Relaxed crystal structures

Zr6ON5 (C2/m), relaxed in r2SCAN:
{"group": "C2/m", "cell": {"a": 5.622, "b": 9.742, "c": 5.618, "beta": 109.52}, "sites": [["Zr", "4i", 0.258, 0, 0.7385], ["Zr", "8j", 0.2423, 0.3276, 0.7437], ["O", "2a", 0, 0, 0], ["N", "2d", 0, 0.5, 0.5], ["N", "4g", 0, 0.3348, 0], ["N", "4h", 0, 0.1641, 0.5]]}

Zr3AlO (Pm-3m), relaxed in PBEsol:
{"group": "Pm-3m", "cell": {"a": 4.401}, "sites": [["Al", "1a", 0, 0, 0], ["O", "1b", 0.5, 0.5, 0.5], ["Zr", "3c", 0, 0.5, 0.5]]}

Zr4Zn2O (P4/mmm), relaxed in r2SCAN:
{"group": "P4/mmm", "cell": {"a": 3.247, "c": 11.511}, "sites": [["O", "1a", 0, 0, 0], ["Zr", "1c", 0.5, 0.5, 0], ["Zr", "2g", 0, 0, 0.1943], ["Zn", "2h", 0.5, 0.5, 0.3504], ["Zr", "1b", 0, 0, 0.5]]}
